Relaxed surfaces of BiHf3BSi3O16 (P-4m2)

Miller indices refer to the conventional cell with roughly a = 6.5 Å, c = 5.9 Å. A slab's termination, or an adsorbate's site, needn't be the most stable one. Unless it was free, the lattice is the bulk crystal's, which may come from another functional.

A (100) slab (2 B, 2 Bi, 6 Hf, 32 O and 6 Si atoms), relaxed in r2SCAN+rVV10 with the first 20 atoms held:
48
Lattice="5.8854 0 0 0 6.5588 0 0 0 27.2703" pbc="T T F"
Hf 1.559 0 11.998
Si 4.437 0 11.998
O 3.39 1.219 11.998
O 1.074 2.066 11.998
Si 0 3.279 11.998
Hf 2.943 3.279 11.998
O 1.074 4.493 11.998
O 3.39 5.34 11.998
O 5.555 0 13.171
O 4.811 3.279 13.211
O 1.967 0 14.127
O 2.496 3.279 14.059
Bi 0 0 15.278
B 2.943 0 15.278
O 3.918 1.15 15.278
O 0.331 2.107 15.278
Si 1.449 3.279 15.278
Hf 4.326 3.279 15.278
O 0.331 4.452 15.278
O 3.918 5.408 15.278
O 2.702 3.279 7.48
O 1.945 0 7.652
O 0.314 2.144 8.497
Si 1.514 3.279 8.545
O 0.314 4.415 8.497
Bi 0.081 0 8.735
O 3.953 1.143 8.717
O 3.953 5.416 8.717
B 2.941 0 8.761
Hf 4.297 3.279 8.756
O 2.019 0 9.95
O 2.431 3.279 9.914
O 5.558 0 10.817
O 4.806 3.279 10.779
O 1.962 0 16.432
O 2.515 3.279 16.496
O 4.873 3.279 17.343
O 5.52 0 17.377
Hf 1.524 0 18.453
Hf 3.03 3.279 18.524
Si 4.512 0 18.71
O 3.379 1.183 18.698
O 1.138 2.096 18.672
Si 5.878 3.279 18.675
O 1.138 4.462 18.672
O 3.379 5.376 18.698
O 5.734 0 19.735
O 4.691 3.279 19.754

A (112) slab (5 B, 5 Bi, 15 Hf, 80 O and 15 Si atoms), relaxed in r2SCAN+rVV10:
120
Lattice="9.2756 0 0 0 10.9852 0 0 0 27.3894" pbc="T T F"
O 0.843 1.412 7.426
O 0.928 7.102 7.603
O 1.542 9.803 7.584
O 1.684 4.399 7.677
O 7.839 4.364 7.999
O 3.801 1.745 8.105
O 7.857 9.982 8.099
Bi 0.262 3.136 8.296
O 3.748 7.448 8.373
Hf 2.192 0.323 8.585
Hf 0.218 8.657 8.584
Hf 2.227 6.13 8.652
Si 4.354 2.956 8.908
Si 7.356 0.179 8.962
O 3.929 4.476 9.036
O 7.861 1.682 9.098
O 7.945 7.09 9.098
B 4.338 8.399 9.116
Si 7.875 5.474 9.203
O 3.806 9.729 9.275
O 1.443 2.211 9.802
O 0.146 5.029 9.877
O 0.861 10.434 9.908
O 1.411 7.66 9.992
O 5.408 8.221 9.962
O 6.193 0.179 10.054
O 5.457 2.848 10.051
O 6.484 5.452 10.115
O 3.131 0.736 10.638
O 8.359 8.965 10.718
O 3.119 6.104 10.785
O 8.303 3.468 11.142
Hf 6.957 7.45 11.057
Si 2.278 2.016 11.163
Hf 4.727 4.76 11.152
Si 9.27 10.183 11.244
Hf 6.98 2.023 11.292
Si 2.311 7.404 11.293
Bi 4.555 10.28 11.275
B 9.073 4.636 11.366
O 8.423 0.531 11.639
O 3.199 3.286 11.551
O 8.347 5.918 11.787
O 3.165 8.705 11.787
O 6.048 9.152 12.228
O 5.505 6.449 12.299
O 5.393 0.957 12.421
O 5.978 3.653 12.42
O 0.831 4.56 12.384
O 1.449 1.814 12.521
O 0.83 10.028 12.619
O 1.48 7.335 12.685
O 7.767 7.853 13.146
O 3.796 5.022 13.215
O 3.762 10.592 13.331
O 7.692 2.172 13.376
Hf 2.306 3.567 13.563
Si 6.876 9.109 13.636
B 4.568 0.814 13.695
Hf 9.264 0.814 13.695
Si 4.66 6.306 13.695
Bi 9.188 6.306 13.695
Si 6.876 3.503 13.754
Hf 2.306 9.046 13.826
O 7.692 10.441 14.013
O 3.762 2.02 14.058
O 7.767 4.76 14.244
O 3.796 7.591 14.175
O 1.48 5.277 14.704
O 0.83 2.585 14.771
O 1.449 10.799 14.868
O 5.393 0.67 14.968
O 0.831 8.052 15.005
O 5.978 8.96 14.969
O 5.505 6.163 15.09
O 6.048 3.461 15.161
O 3.165 3.907 15.603
O 8.347 6.695 15.603
O 8.423 1.096 15.75
O 3.199 9.326 15.839
B 9.073 7.976 16.024
Bi 4.555 2.333 16.115
Si 9.27 2.429 16.146
Si 2.311 5.208 16.096
Hf 6.98 10.59 16.097
Hf 4.727 7.852 16.237
O 8.303 9.145 16.247
Si 2.278 10.597 16.227
Hf 6.957 5.163 16.333
O 3.119 6.509 16.604
O 8.359 3.648 16.671
O 3.131 0.891 16.752
O 6.193 1.449 17.335
O 6.484 7.161 17.275
O 5.457 9.764 17.338
O 5.408 4.392 17.428
O 1.411 4.952 17.397
O 0.861 2.179 17.481
O 0.146 7.584 17.512
O 1.443 10.402 17.587
O 3.806 2.884 18.114
Si 7.875 7.138 18.186
B 4.338 4.213 18.273
O 7.945 5.522 18.292
O 7.861 10.93 18.291
Si 7.356 1.448 18.427
O 3.929 8.137 18.353
Si 4.354 9.657 18.481
Hf 2.227 6.483 18.737
Hf 2.192 1.304 18.804
Hf 0.218 3.955 18.806
O 3.748 5.165 19.016
Bi 0.262 9.477 19.094
O 7.857 2.63 19.29
O 3.801 10.868 19.284
O 7.839 8.248 19.39
O 1.684 8.213 19.712
O 1.542 2.809 19.805
O 0.928 5.51 19.787
O 0.843 0.216 19.964

A (110) slab (3 B, 3 Bi, 9 Hf, 48 O and 9 Si atoms), relaxed in r2SCAN+rVV10 with the first 24 atoms held:
72
Lattice="5.8854 0 0 0 9.2756 0 0 0 28.3142" pbc="T T F"
O 4.811 3.78 12.138
O 1.074 5.496 12.138
O 3.918 0.813 12.182
O 1.967 8.462 12.182
Bi 0 0 12.996
B 2.943 0 12.996
Si 0 4.638 12.996
Hf 2.943 4.638 12.996
O 1.967 0.813 13.809
O 3.918 8.462 13.809
O 1.074 3.78 13.853
O 4.811 5.496 13.853
O 5.555 1.49 14.486
O 3.39 3.181 14.453
O 2.496 6.095 14.453
O 0.331 7.786 14.486
Hf 1.559 2.319 15.315
Si 4.437 2.319 15.315
Si 1.449 6.957 15.315
Hf 4.326 6.957 15.315
O 5.555 3.148 16.144
O 0.331 6.128 16.144
O 3.39 1.457 16.176
O 2.496 7.819 16.176
O 1.28 0.666 7.384
O 2.493 4.025 7.373
O 3.393 5.251 7.373
O 4.605 8.609 7.384
Si 0 0 8.164
Bi 0 4.638 8.328
Hf 2.943 0 8.413
B 2.943 4.638 8.632
O 4.873 0.962 9.094
O 1.013 8.314 9.094
O 3.955 3.916 9.336
O 1.931 5.36 9.336
O 2.544 1.458 9.808
O 0.394 3.131 9.797
O 5.491 6.144 9.797
O 3.342 7.818 9.808
Si 1.471 2.31 10.672
Hf 4.373 2.315 10.677
Hf 1.513 6.96 10.677
Si 4.414 6.966 10.672
O 0.347 1.471 11.485
O 5.538 7.805 11.485
O 2.506 3.154 11.558
O 3.38 6.122 11.558
O 1.074 0.859 16.785
O 1.967 3.838 16.788
O 3.919 5.438 16.788
O 4.811 8.417 16.785
Si 0 0 17.635
Bi 0 4.638 17.625
B 2.943 4.638 17.574
Hf 2.943 0 17.658
O 3.888 3.794 18.396
O 1.998 5.481 18.396
O 4.805 0.892 18.468
O 1.08 8.384 18.468
O 2.4 1.364 19.186
O 0.374 3.275 19.204
O 5.511 6.001 19.204
O 3.485 7.911 19.186
Hf 4.296 2.394 19.807
Hf 1.59 6.882 19.807
Si 1.407 2.317 20.142
Si 4.478 6.959 20.142
O 0.085 1.734 20.893
O 2.673 2.987 20.909
O 3.212 6.289 20.909
O 5.8 7.542 20.893

A (210) slab (4 B, 4 Bi, 12 Hf, 64 O and 12 Si atoms), relaxed in r2SCAN+rVV10 with the first 56 atoms held:
96
Lattice="5.8854 0 0 0 14.666 0 0 0 30.3134" pbc="T T F"
O 4.811 0.924 11.844
O 2.496 8.255 11.839
O 3.39 3.31 12.007
O 3.918 10.704 11.977
O 1.074 2.552 12.386
O 0.331 9.848 12.404
O 5.555 4.924 12.511
O 1.967 12.247 12.491
Si 0 1.467 12.929
Hf 2.943 1.467 12.929
Si 1.449 8.8 12.929
Hf 4.326 8.8 12.929
O 5.555 12.675 13.347
O 1.967 5.352 13.366
O 1.074 0.382 13.471
O 0.331 7.751 13.453
O 3.918 6.895 13.881
O 3.39 14.29 13.85
O 4.811 2.009 14.014
O 2.496 9.345 14.019
Bi 0 5.866 14.395
B 2.943 5.866 14.395
Hf 1.559 13.199 14.395
Si 4.437 13.199 14.395
O 2.496 2.388 14.772
O 4.811 9.724 14.777
O 3.918 4.837 14.91
O 3.39 12.109 14.94
O 0.331 3.982 15.338
O 1.074 11.351 15.319
O 1.967 6.381 15.424
O 5.555 13.724 15.444
Si 1.449 2.933 15.862
Hf 4.326 2.933 15.862
Si 0 10.266 15.862
Hf 2.943 10.266 15.862
O 5.555 6.809 16.28
O 1.967 14.152 16.3
O 0.331 1.885 16.386
O 1.074 9.181 16.404
O 3.918 1.029 16.814
O 3.39 8.423 16.783
O 4.811 10.809 16.947
O 2.496 3.478 16.952
Bi 0 0 17.329
B 2.943 0 17.329
Hf 1.559 7.333 17.329
Si 4.437 7.333 17.329
O 4.811 3.857 17.71
O 2.496 11.188 17.705
O 3.918 13.637 17.843
O 3.39 6.243 17.874
O 1.074 5.485 18.253
O 0.331 12.781 18.271
O 1.967 0.514 18.357
O 5.555 7.857 18.377
O 2.697 2.874 7.427
O 3.488 4.019 8.002
Bi 5.863 2.995 8.515
O 2.728 14.235 8.846
B 2.977 2.929 8.866
O 0.332 0.942 9.174
O 4.008 2.06 9.339
O 1.876 3.238 9.703
Si 1.51 14.64 9.811
Hf 4.313 0.032 10.041
O 5.559 4.182 10.317
O 0.32 13.594 10.278
O 1.937 11.252 10.435
O 3.206 5.46 10.909
O 3.936 12.751 10.908
O 2.418 0.525 11.073
Si 4.376 4.503 11.424
Bi 0.073 11.761 11.445
Hf 1.579 4.367 11.521
B 2.91 11.722 11.451
Hf 4.39 11.83 18.743
Hf 2.983 4.358 18.758
Si 1.386 11.62 18.827
Si 5.826 4.465 18.877
O 5.465 0.965 19.189
O 0.207 10.66 19.291
O 1.086 3.415 19.429
O 3.317 2.577 19.871
O 4.644 4.941 19.853
O 2.527 12.113 19.91
Hf 1.45 1.419 20.168
Si 4.46 1.533 20.397
O 4.838 12.57 20.673
O 3.325 0.461 20.933
O 1.003 14.302 21.219
O 5.67 2.004 21.32
Hf 2.929 13.215 21.641
Si 5.869 13.134 21.883
O 1.275 12.3 22.451
O 4.582 13.474 22.84
